Relaxed crystal structures

HfIr2Pt (P4/mmm), relaxed in r2SCAN:
{"group": "P4/mmm", "cell": {"a": 3.981, "c": 3.901}, "sites": [["Hf", "1a", 0, 0, 0], ["Pt", "1c", 0.5, 0.5, 0], ["Ir", "2e", 0, 0.5, 0.5]]}

Hf3Ru2Au4 (I4/mmm), relaxed in r2SCAN:
{"group": "I4/mmm", "cell": {"a": 3.37, "c": 27.75}, "sites": [["Hf", "2a", 0, 0, 0], ["Hf", "4e", 0, 0, 0.1124], ["Ru", "4e", 0, 0, 0.443], ["Au", "4e", 0, 0, 0.3338], ["Au", "4e", 0, 0, 0.2219]]}

Au (Im-3m), no spin, relaxed in r2SCAN:
{"group": "Im-3m", "cell": {"a": 3.279}, "sites": [["Au", "2a", 0, 0, 0]]}

HfPt3 (Pm-3m), no spin, relaxed in r2SCAN:
{"group": "Pm-3m", "cell": {"a": 4.002}, "sites": [["Hf", "1a", 0, 0, 0], ["Pt", "3c", 0, 0.5, 0.5]]}

HfOsPt2 (P-3m1), relaxed in r2SCAN:
{"group": "P-3m1", "cell": {"a": 5.618, "c": 6.917}, "sites": [["Hf", "1a", 0, 0, 0], ["Hf", "2d", "1/3", "2/3", 0.3232], ["Os", "3e", 0.5, 0, 0], ["Pt", "6i", 0.8337, 0.1663, 0.3314]]}

Hf2Ir5Au (P4/mmm), relaxed in r2SCAN:
{"group": "P4/mmm", "cell": {"a": 3.995, "c": 7.81}, "sites": [["Hf", "1a", 0, 0, 0], ["Hf", "1b", 0, 0, 0.5], ["Au", "1c", 0.5, 0.5, 0], ["Ir", "1d", 0.5, 0.5, 0.5], ["Ir", "4i", 0, 0.5, 0.2538]]}

Hf5Ir2Pt9 (C2/m), relaxed in r2SCAN:
{"group": "C2/m", "cell": {"a": 9.683, "b": 5.753, "c": 9.389, "beta": 93.06}, "sites": [["Hf", "2a", 0, 0, 0], ["Hf", "2b", 0, 0.5, 0], ["Ir", "4e", 0.25, 0.25, 0], ["Hf", "4i", 0.3122, 0, 0.2558], ["Pt", "4i", 0.8191, 0, 0.2492], ["Pt", "8j", 0.0693, 0.2568, 0.2509], ["Hf", "2c", 0, 0, 0.5], ["Pt", "2d", 0, 0.5, 0.5], ["Pt", "4f", 0.25, 0.25, 0.5]]}

HfIr2Pt (P-3m1), relaxed in r2SCAN:
{"group": "P-3m1", "cell": {"a": 5.597, "c": 6.848}, "sites": [["Hf", "1a", 0, 0, 0], ["Hf", "2d", "1/3", "2/3", 0.3399], ["Pt", "3e", 0.5, 0, 0], ["Ir", "6i", 0.8327, 0.1673, 0.3359]]}

HfIr2Pt (C2/m), relaxed in r2SCAN:
{"group": "C2/m", "cell": {"a": 9.724, "b": 5.572, "c": 9.733, "beta": 110.12}, "sites": [["Hf", "4i", 0.8752, 0, 0.13], ["Hf", "4i", 0.6247, 0, 0.3785], ["Ir", "4i", 0.3761, 0, 0.1279], ["Pt", "8j", 0.125, 0.2506, 0.1257], ["Ir", "4i", 0.1265, 0, 0.3779], ["Ir", "8j", 0.8755, 0.2508, 0.3766]]}

Hf2OsIr2Pt3 (C2/m), relaxed in r2SCAN:
{"group": "C2/m", "cell": {"a": 9.704, "b": 5.617, "c": 9.736, "beta": 109.47}, "sites": [["Hf", "4i", 0.8772, 0, 0.1339], ["Hf", "4i", 0.6258, 0, 0.3793], ["Pt", "4i", 0.3747, 0, 0.1254], ["Pt", "8j", 0.1246, 0.2498, 0.127], ["Os", "4i", 0.1262, 0, 0.3791], ["Ir", "8j", 0.8746, 0.2504, 0.379]]}
